Relaxed structures from a DFT study of the etch step (*Ge)SiF3 + H(g) → *Ge• + SiHF3(g) (H• breaking the last Si-Ge back bond, from the Si side; once the site has reacted with 2 F2) on Si0.5Ge0.5(100)-(2×1), with one F on each dimer atom

They can include metastable forms and reference structures, such as a clean host or a free molecule. Learned potentials proposed many of the starting structures, and made any amorphous part.

A slab (F12Ge28H17Si28, net moment 1 μB), relaxed in r2SCAN+rVV10 with the first 32 atoms held:
85
Lattice="11.0667 0 0 0 11.0667 0 0 0 25" pbc="T T F"
H 3.6 0.84 6.01
H 9.12 0.84 6.01
H 4.7 1.92 6.02
H 10.26 1.95 6.04
H 0.81 3.58 6.04
H 6.37 3.6 6.02
H 1.93 4.68 6.03
H 7.48 4.72 6.05
H 9.13 6.33 6.04
H 3.58 6.37 6
H 4.72 7.49 6.04
H 10.24 7.5 6.04
H 0.83 9.1 6.05
H 6.34 9.12 6.04
H 1.93 10.23 6.02
H 7.47 10.22 6.02
Ge 2.77 0 6.96
Ge 8.3 0 6.96
Si 0 2.77 6.96
Ge 5.53 2.77 6.96
Ge 2.77 5.53 6.96
Si 8.3 5.53 6.96
Si 0 8.3 6.96
Si 5.53 8.3 6.96
Si 1.38 1.38 8.34
Ge 6.92 1.38 8.34
Si 4.15 4.15 8.34
Ge 9.68 4.15 8.34
Si 1.38 6.92 8.34
Si 6.92 6.92 8.34
Ge 4.15 9.68 8.34
Ge 9.68 9.68 8.34
Si 2.728 2.805 9.674
Si 0.049 5.515 9.702
Ge 5.532 5.533 9.689
Ge 2.73 8.292 9.739
Si 8.266 8.305 9.69
Si 5.547 11.05 9.718
Ge 0.011 0.018 9.784
Ge 8.328 2.746 9.775
Ge 4.103 1.374 11.002
Si 6.884 4.135 11.034
Ge 9.656 6.887 11.001
Si 1.396 4.158 11.125
Si 1.368 9.644 11.138
Si 9.732 1.43 11.205
Ge 4.179 6.94 11.151
Ge 6.928 9.68 11.161
Si 8.207 5.539 12.31
Ge 5.532 2.756 12.404
Si 2.756 11.046 12.394
Ge 11.025 8.22 12.495
Ge 8.375 0.027 12.605
Si 0.069 2.79 12.559
Ge 2.798 5.528 12.561
Si 5.528 8.311 12.584
Ge 9.501 4.154 13.75
Si 1.44 1.318 13.837
Si 6.902 6.811 13.799
Si 4.177 9.811 13.83
Si 9.81 9.688 13.921
Ge 6.863 1.404 13.957
Ge 4.214 4.108 13.956
Ge 1.446 6.971 13.983
F 10.08 5.587 14.707
Si 5.047 0.455 15.145
Ge 3.294 2.166 15.101
Ge 8.247 8.315 15.082
Ge 2.344 8.952 15.06
Si 0.539 10.63 15.11
Ge 7.716 3.326 15.179
Si 6.011 5.105 15.159
F 0.856 4.063 15.509
F 7.025 9.471 15.608
Si 1.138 5.589 15.873
F 2.63 5.543 16.413
F 5.667 5.591 16.63
F 8.821 7.653 16.564
F 0.171 11.006 16.612
F 5.287 0.132 16.68
F 2.735 8.533 16.707
F 2.86 2.486 16.756
F 8.23 2.932 16.79
F 0.222 6.053 17.049
H 10.841 2.541 17.442

A slab (F12Ge28H17Si28, net moment 1 μB), relaxed in r2SCAN+rVV10 with the first 32 atoms held:
85
Lattice="11.0667 0 0 0 11.0667 0 0 0 27.5" pbc="T T F"
H 3.6 0.84 6.01
H 9.12 0.84 6.01
H 4.7 1.92 6.02
H 10.26 1.95 6.04
H 0.81 3.58 6.04
H 6.37 3.6 6.02
H 1.93 4.68 6.03
H 7.48 4.72 6.05
H 9.13 6.33 6.04
H 3.58 6.37 6
H 4.72 7.49 6.04
H 10.24 7.5 6.04
H 0.83 9.1 6.05
H 6.34 9.12 6.04
H 1.93 10.23 6.02
H 7.47 10.22 6.02
Ge 2.77 0 6.96
Ge 8.3 0 6.96
Si 0 2.77 6.96
Ge 5.53 2.77 6.96
Ge 2.77 5.53 6.96
Si 8.3 5.53 6.96
Si 0 8.3 6.96
Si 5.53 8.3 6.96
Si 1.38 1.38 8.34
Ge 6.92 1.38 8.34
Si 4.15 4.15 8.34
Ge 9.68 4.15 8.34
Si 1.38 6.92 8.34
Si 6.92 6.92 8.34
Ge 4.15 9.68 8.34
Ge 9.68 9.68 8.34
Si 2.727 2.805 9.674
Si 0.049 5.515 9.702
Ge 5.533 5.533 9.689
Ge 2.73 8.292 9.739
Si 8.265 8.305 9.69
Si 5.547 11.049 9.719
Ge 0.012 0.018 9.784
Ge 8.328 2.746 9.775
Ge 4.102 1.374 11.001
Si 6.884 4.135 11.034
Ge 9.655 6.886 11.001
Si 1.397 4.16 11.125
Si 1.368 9.643 11.138
Si 9.732 1.43 11.205
Ge 4.18 6.94 11.151
Ge 6.928 9.679 11.162
Si 8.206 5.54 12.312
Ge 5.532 2.755 12.403
Si 2.757 11.046 12.394
Ge 11.024 8.22 12.493
Ge 8.374 0.026 12.605
Si 0.07 2.791 12.558
Ge 2.799 5.53 12.562
Si 5.528 8.311 12.586
Ge 9.502 4.155 13.75
Si 1.44 1.32 13.836
Si 6.899 6.81 13.803
Si 4.177 9.812 13.831
Si 9.809 9.687 13.921
Ge 6.864 1.406 13.957
Ge 4.215 4.107 13.954
Ge 1.448 6.975 13.98
F 10.084 5.587 14.704
Si 5.048 0.456 15.146
Ge 3.295 2.166 15.101
Ge 8.247 8.313 15.083
Ge 2.342 8.957 15.059
Si 0.536 10.633 15.11
Ge 7.72 3.325 15.181
Si 6.013 5.1 15.161
F 0.875 4.065 15.493
F 7.025 9.473 15.606
Si 1.152 5.591 15.867
F 2.647 5.549 16.398
F 5.669 5.583 16.633
F 8.819 7.654 16.567
F 0.167 11.016 16.61
F 5.288 0.131 16.68
F 2.728 8.533 16.706
F 2.864 2.49 16.756
F 8.238 2.929 16.79
F 0.237 6.04 17.05
H 10.929 2.677 17.61

A slab (F9Ge28H16Si27), relaxed in r2SCAN+rVV10 with the first 32 atoms held:
80
Lattice="11.0667 0 0 0 11.0667 0 0 0 27.5" pbc="T T F"
H 3.6 0.84 6.01
H 9.12 0.84 6.01
H 4.7 1.92 6.02
H 10.26 1.95 6.04
H 0.81 3.58 6.04
H 6.37 3.6 6.02
H 1.93 4.68 6.03
H 7.48 4.72 6.05
H 9.13 6.33 6.04
H 3.58 6.37 6
H 4.72 7.49 6.04
H 10.24 7.5 6.04
H 0.83 9.1 6.05
H 6.34 9.12 6.04
H 1.93 10.23 6.02
H 7.47 10.22 6.02
Ge 2.77 0 6.96
Ge 8.3 0 6.96
Si 0 2.77 6.96
Ge 5.53 2.77 6.96
Ge 2.77 5.53 6.96
Si 8.3 5.53 6.96
Si 0 8.3 6.96
Si 5.53 8.3 6.96
Si 1.38 1.38 8.34
Ge 6.92 1.38 8.34
Si 4.15 4.15 8.34
Ge 9.68 4.15 8.34
Si 1.38 6.92 8.34
Si 6.92 6.92 8.34
Ge 4.15 9.68 8.34
Ge 9.68 9.68 8.34
Si 2.729 2.802 9.673
Si 0.047 5.516 9.702
Ge 5.536 5.53 9.714
Ge 2.734 8.286 9.736
Si 8.263 8.303 9.693
Si 5.545 11.05 9.717
Ge 0.005 0.026 9.759
Ge 8.322 2.753 9.775
Ge 4.116 1.383 11.006
Ge 9.678 6.91 11.005
Si 1.378 4.134 11.119
Si 6.927 4.16 11.073
Si 1.383 9.679 11.092
Si 9.707 1.401 11.18
Ge 4.142 6.921 11.182
Ge 6.905 9.668 11.161
Ge 5.545 2.77 12.405
Si 8.279 5.553 12.365
Si 2.772 11.037 12.384
Si 0.051 2.733 12.521
Ge 0.01 8.272 12.451
Ge 8.346 0.022 12.598
Ge 2.728 5.503 12.602
Si 5.507 8.296 12.595
Si 1.437 1.295 13.812
Ge 9.617 4.15 13.785
Si 6.912 6.819 13.806
Si 9.808 9.696 13.884
Si 4.126 9.766 13.85
Ge 6.86 1.416 13.967
Ge 4.213 4.111 13.955
Ge 1.319 6.933 14.022
F 10.673 5.349 14.649
Si 5.018 0.443 15.15
Ge 3.272 2.172 15.085
Ge 8.289 8.305 15.074
Ge 2.253 8.927 15.127
Si 0.495 10.65 15.115
Ge 7.766 3.353 15.181
Si 6.027 5.104 15.151
F 7.122 9.419 15.766
F 8.993 7.522 16.445
F 0.083 0.046 16.582
F 5.656 5.588 16.621
F 5.279 0.121 16.68
F 2.76 2.56 16.705
F 8.223 2.918 16.798
F 2.764 8.594 16.756

A slab (F9Ge28H16Si27, net moment 1 μB), relaxed in r2SCAN+rVV10 with the first 32 atoms held:
80
Lattice="11.0667 0 0 0 11.0667 0 0 0 27.5" pbc="T T F"
H 3.6 0.84 6.01
H 9.12 0.84 6.01
H 4.7 1.92 6.02
H 10.26 1.95 6.04
H 0.81 3.58 6.04
H 6.37 3.6 6.02
H 1.93 4.68 6.03
H 7.48 4.72 6.05
H 9.13 6.33 6.04
H 3.58 6.37 6
H 4.72 7.49 6.04
H 10.24 7.5 6.04
H 0.83 9.1 6.05
H 6.34 9.12 6.04
H 1.93 10.23 6.02
H 7.47 10.22 6.02
Ge 2.77 0 6.96
Ge 8.3 0 6.96
Si 0 2.77 6.96
Ge 5.53 2.77 6.96
Ge 2.77 5.53 6.96
Si 8.3 5.53 6.96
Si 0 8.3 6.96
Si 5.53 8.3 6.96
Si 1.38 1.38 8.34
Ge 6.92 1.38 8.34
Si 4.15 4.15 8.34
Ge 9.68 4.15 8.34
Si 1.38 6.92 8.34
Si 6.92 6.92 8.34
Ge 4.15 9.68 8.34
Ge 9.68 9.68 8.34
Si 2.728 2.802 9.673
Si 0.047 5.515 9.702
Ge 5.541 5.529 9.716
Ge 2.735 8.286 9.737
Si 8.261 8.302 9.69
Si 5.546 11.049 9.717
Ge 0.005 0.026 9.759
Ge 8.322 2.753 9.776
Ge 4.116 1.383 11.004
Ge 9.676 6.913 11
Si 1.379 4.136 11.12
Si 6.932 4.161 11.08
Si 1.383 9.681 11.093
Si 9.707 1.4 11.179
Ge 4.146 6.919 11.181
Ge 6.906 9.665 11.162
Ge 5.54 2.771 12.406
Si 8.291 5.559 12.374
Ge 0 8.276 12.446
Si 2.773 11.037 12.386
Si 0.054 2.731 12.519
Ge 8.343 0.021 12.596
Ge 2.728 5.509 12.599
Si 5.509 8.292 12.597
Si 1.434 1.292 13.813
Ge 9.589 4.108 13.787
Si 6.912 6.814 13.814
Si 9.806 9.697 13.884
Si 4.12 9.756 13.852
Ge 6.835 1.391 13.962
Ge 4.202 4.111 13.954
Ge 1.316 6.938 14
F 10.556 5.192 14.815
Si 5.006 0.428 15.149
Ge 3.271 2.167 15.084
Ge 8.273 8.319 15.077
Ge 2.259 8.9 15.113
Si 0.505 10.634 15.112
Ge 7.735 3.308 15.174
Si 6.021 5.088 15.152
F 7.088 9.456 15.704
F 8.941 7.587 16.49
F 0.106 0.019 16.586
F 5.662 5.564 16.626
F 5.262 0.12 16.684
F 2.767 2.549 16.707
F 2.761 8.563 16.745
F 8.221 2.911 16.793
